Relaxed structures from a DFT study of SiF adsorbed on Si/Ti-terminated C54-TiSi2(131) (axes a < b < c)

They can include metastable forms and reference structures, such as a clean host or a free molecule. Learned potentials proposed many of the starting structures, and made any amorphous part.

A slab (FSi49Ti24), relaxed in rev-vdW-DF2 with the first 36 atoms held:
74
Lattice="11.2998 0 0 -0.3276 9.7828 0 0 0 22.5" pbc="T T F"
Ti 2.534 0.134 6.02
Si -0.004 1.211 6
Si 8.731 2.317 6.04
Ti 6.192 3.394 6.02
Si 3.653 4.472 6
Si 1.088 5.578 6.04
Ti 9.849 6.655 6.02
Si 7.311 7.733 6
Si 4.746 8.839 6.04
Si 6.667 0.95 6.576
Si 4.103 2.057 6.615
Ti 1.564 3.134 6.596
Si 10.325 4.211 6.576
Si 7.76 5.317 6.615
Ti 5.221 6.395 6.596
Si 2.682 7.472 6.576
Si 0.117 8.578 6.615
Ti 8.879 9.656 6.596
Si 4.083 0.167 8.302
Si 1.518 1.274 8.342
Ti 10.279 2.351 8.322
Si 7.74 3.428 8.302
Si 5.175 4.535 8.342
Ti 2.636 5.612 8.322
Si 0.098 6.689 8.302
Si 8.832 7.796 8.342
Ti 6.294 8.873 8.322
Si 8.189 1.013 8.918
Ti 5.651 2.09 8.898
Si 3.112 3.168 8.878
Si 0.547 4.274 8.918
Ti 9.308 5.351 8.898
Si 6.769 6.428 8.878
Si 4.204 7.535 8.918
Ti 1.666 8.612 8.898
Si 10.427 9.69 8.878
Si 0.511 2.395 10.618
Si 4.189 5.628 10.598
Si 1.66 6.746 10.61
Si 7.806 8.918 10.591
Si 5.586 0.268 10.689
Ti 3.048 1.333 10.676
Si 9.256 3.53 10.692
Ti 6.706 4.588 10.671
Ti 10.358 7.87 10.754
Ti 9.727 1.044 11.232
Si 7.221 2.154 11.178
Ti 2.087 4.299 11.227
Si 10.89 5.416 11.188
Ti 5.733 7.566 11.217
Si 3.242 8.667 11.165
Si 0.959 0.015 11.308
Si 4.614 3.252 11.283
Si 8.248 6.524 11.289
Ti 3.199 6.766 12.846
Ti 7.11 0.289 12.873
Ti 10.782 3.578 12.903
Si 8.332 4.565 12.946
Si 5.654 5.699 12.944
Si 0.84 7.658 12.895
Si 4.667 1.278 12.953
Si 2.021 2.465 12.994
Si 9.114 8.97 12.963
Ti 9.879 6.581 13.421
Ti 2.195 9.752 13.422
Si -0.029 1.192 13.502
Si 8.69 2.145 13.492
Ti 6.206 3.253 13.465
Si 3.621 4.304 13.512
Si 7.184 7.589 13.537
Si 4.715 8.661 13.513
Si 1.161 5.331 13.61
Si 10.978 8.859 14.565
F -0.246 8.815 16.189

A slab (FSi49Ti24), relaxed in rev-vdW-DF2 with the first 36 atoms held:
74
Lattice="11.2998 0 0 -0.3276 9.7828 0 0 0 22.5" pbc="T T F"
Ti 2.534 0.134 6.02
Si -0.004 1.211 6
Si 8.731 2.317 6.04
Ti 6.192 3.394 6.02
Si 3.653 4.472 6
Si 1.088 5.578 6.04
Ti 9.849 6.655 6.02
Si 7.311 7.733 6
Si 4.746 8.839 6.04
Si 6.667 0.95 6.576
Si 4.103 2.057 6.615
Ti 1.564 3.134 6.596
Si 10.325 4.211 6.576
Si 7.76 5.317 6.615
Ti 5.221 6.395 6.596
Si 2.682 7.472 6.576
Si 0.117 8.578 6.615
Ti 8.879 9.656 6.596
Si 4.083 0.167 8.302
Si 1.518 1.274 8.342
Ti 10.279 2.351 8.322
Si 7.74 3.428 8.302
Si 5.175 4.535 8.342
Ti 2.636 5.612 8.322
Si 0.098 6.689 8.302
Si 8.832 7.796 8.342
Ti 6.294 8.873 8.322
Si 8.189 1.013 8.918
Ti 5.651 2.09 8.898
Si 3.112 3.168 8.878
Si 0.547 4.274 8.918
Ti 9.308 5.351 8.898
Si 6.769 6.428 8.878
Si 4.204 7.535 8.918
Ti 1.666 8.612 8.898
Si 10.427 9.69 8.878
Si 0.521 2.384 10.628
Si 4.175 5.633 10.613
Si 1.634 6.749 10.634
Si 7.816 8.918 10.594
Si 5.591 0.255 10.682
Ti 3.055 1.321 10.658
Si 9.254 3.534 10.698
Ti 6.703 4.591 10.686
Ti 10.364 7.851 10.677
Ti 9.73 1.052 11.203
Si 7.225 2.152 11.175
Ti 2.084 4.293 11.237
Si 10.886 5.421 11.221
Ti 5.751 7.55 11.18
Si 3.242 8.651 11.194
Si 4.599 3.258 11.288
Si 8.27 6.523 11.277
Si 0.635 9.773 11.3
Si 4.682 1.266 12.846
Ti 7.109 0.278 12.879
Ti 10.789 3.544 12.909
Ti 3.163 6.759 12.871
Si 0.76 7.787 12.909
Si 9.221 8.997 12.931
Si 1.989 2.438 12.996
Si 8.345 4.571 12.951
Si 5.626 5.726 12.968
Si 11.199 1.087 13.528
Si 8.696 2.131 13.502
Ti 6.2 3.26 13.453
Si 3.616 4.285 13.511
Ti 9.877 6.619 13.493
Si 7.24 7.571 13.48
Si 4.802 8.544 13.495
Si 1.101 5.381 13.563
Ti 2.242 9.765 13.704
Si 10.872 8.797 14.8
F 2.838 0.157 15.474

A slab (FSi49Ti24), relaxed in rev-vdW-DF2 with the first 36 atoms held:
74
Lattice="11.2998 0 0 -0.3276 9.7828 0 0 0 22.5" pbc="T T F"
Ti 2.534 0.134 6.02
Si -0.004 1.211 6
Si 8.731 2.317 6.04
Ti 6.192 3.394 6.02
Si 3.653 4.472 6
Si 1.088 5.578 6.04
Ti 9.849 6.655 6.02
Si 7.311 7.733 6
Si 4.746 8.839 6.04
Si 6.667 0.95 6.576
Si 4.103 2.057 6.615
Ti 1.564 3.134 6.596
Si 10.325 4.211 6.576
Si 7.76 5.317 6.615
Ti 5.221 6.395 6.596
Si 2.682 7.472 6.576
Si 0.117 8.578 6.615
Ti 8.879 9.656 6.596
Si 4.083 0.167 8.302
Si 1.518 1.274 8.342
Ti 10.279 2.351 8.322
Si 7.74 3.428 8.302
Si 5.175 4.535 8.342
Ti 2.636 5.612 8.322
Si 0.098 6.689 8.302
Si 8.832 7.796 8.342
Ti 6.294 8.873 8.322
Si 8.189 1.013 8.918
Ti 5.651 2.09 8.898
Si 3.112 3.168 8.878
Si 0.547 4.274 8.918
Ti 9.308 5.351 8.898
Si 6.769 6.428 8.878
Si 4.204 7.535 8.918
Ti 1.666 8.612 8.898
Si 10.427 9.69 8.878
Si 0.516 2.38 10.618
Si 4.185 5.633 10.614
Si 1.637 6.753 10.63
Si 7.816 8.915 10.619
Si 5.588 0.265 10.693
Ti 3.051 1.33 10.669
Si 9.259 3.522 10.683
Ti 6.707 4.59 10.672
Ti 10.359 7.852 10.677
Ti 9.726 1.036 11.225
Si 7.226 2.151 11.182
Ti 2.093 4.293 11.201
Si 10.889 5.419 11.224
Ti 5.732 7.562 11.201
Si 3.237 8.662 11.178
Si 4.613 3.253 11.282
Si 8.257 6.526 11.295
Si 0.637 9.759 11.288
Ti 7.125 0.294 12.892
Si 4.663 1.28 12.926
Ti 10.792 3.55 12.904
Si 8.318 4.553 12.861
Ti 3.169 6.776 12.857
Si 0.728 7.724 12.902
Si 2.005 2.478 13.006
Si 5.668 5.718 12.98
Si 9.275 8.997 13.039
Si -0.019 1.119 13.467
Si 8.719 2.131 13.521
Ti 6.209 3.256 13.466
Si 3.626 4.304 13.489
Si 7.178 7.611 13.478
Si 4.732 8.642 13.519
Ti 2.174 9.733 13.481
Si 1.173 5.318 13.558
Ti 9.847 6.541 13.689
Si -0.12 8.944 14.837
F 9.636 6.16 15.439
